Relaxed structures: Lu4Te3S4

In Lu4Te3S4, a fraction x of the S atoms was replaced by O. Every composition used one cell of 11 atoms with 4 of these sites, and the atoms and the lattice relaxed.

Lu4Te3S4 (C2/m), relaxed in r2SCAN (VASP):
{"group": "C2/m", "cell": {"a": 6.61, "b": 13.643, "c": 6.604, "beta": 103.72}, "sites": [["Lu", "8j", 0.2388, 0.3386, 0.7438], ["S", "4g", 0, 0.2829, 0], ["S", "4h", 0, 0.2114, 0.5], ["Te", "2a", 0, 0, 0], ["Te", "4i", 0.1333, 0.5, 0.3637]]}

Lu4Te3S3O (C2), unstable to distortion according to a learned potential, relaxed in PBEsol (VASP):
{"group": "C2", "cell": {"a": 6.353, "b": 13.432, "c": 6.264, "beta": 103.06}, "sites": [["Lu", "4c", 0.2028, 0.3369, 0.7785], ["Lu", "4c", 0.2484, 0.6674, 0.7537], ["O", "2a", 0, 0.2643, 0], ["S", "2a", 0, 0.7202, 0], ["S", "2b", 0, 0.2108, 0.5], ["S", "2b", 0, 0.7952, 0.5], ["Te", "2a", 0, 0.9991, 0], ["Te", "4c", 0.1398, 0.501, 0.3526]]}

Lu4Te3S2O2 (C2), unstable to distortion according to a learned potential, relaxed in PBEsol (VASP):
{"group": "C2", "cell": {"a": 6.343, "b": 13.3, "c": 6.307, "beta": 104.12}, "sites": [["Lu", "4c", 0.1911, 0.3409, 0.7983], ["Lu", "4c", 0.2216, 0.6725, 0.7242], ["O", "2a", 0, 0.2778, 0], ["O", "2b", 0, 0.7511, 0.5], ["S", "2a", 0, 0.7227, 0], ["S", "2b", 0, 0.2183, 0.5], ["Te", "2a", 0, 0.0065, 0], ["Te", "4c", 0.1567, 0.4984, 0.3669]]}

Lu4Te3SO3 (C2), unstable to distortion according to a learned potential, relaxed in PBEsol (VASP):
{"group": "C2", "cell": {"a": 5.952, "b": 13.04, "c": 5.971, "beta": 100.66}, "sites": [["Lu", "4c", 0.223, 0.6679, 0.7529], ["Lu", "4c", 0.2376, 0.8216, 0.2868], ["O", "2a", 0, 0.7301, 0], ["O", "2b", 0, 0.236, 0.5], ["O", "2b", 0, 0.7591, 0.5], ["S", "2a", 0, 0.2917, 0], ["Te", "2a", 0, 0.9967, 0], ["Te", "4c", 0.1662, 0.5038, 0.3538]]}

Lu4Te3O4 (C2/m), unstable to distortion according to a learned potential, relaxed in PBEsol (VASP):
{"group": "C2/m", "cell": {"a": 5.787, "b": 12.796, "c": 5.782, "beta": 99.09}, "sites": [["Lu", "8j", 0.2395, 0.3226, 0.7468], ["O", "4g", 0, 0.2626, 0], ["O", "4h", 0, 0.2328, 0.5], ["Te", "2a", 0, 0, 0], ["Te", "4i", 0.16, 0.5, 0.3396]]}
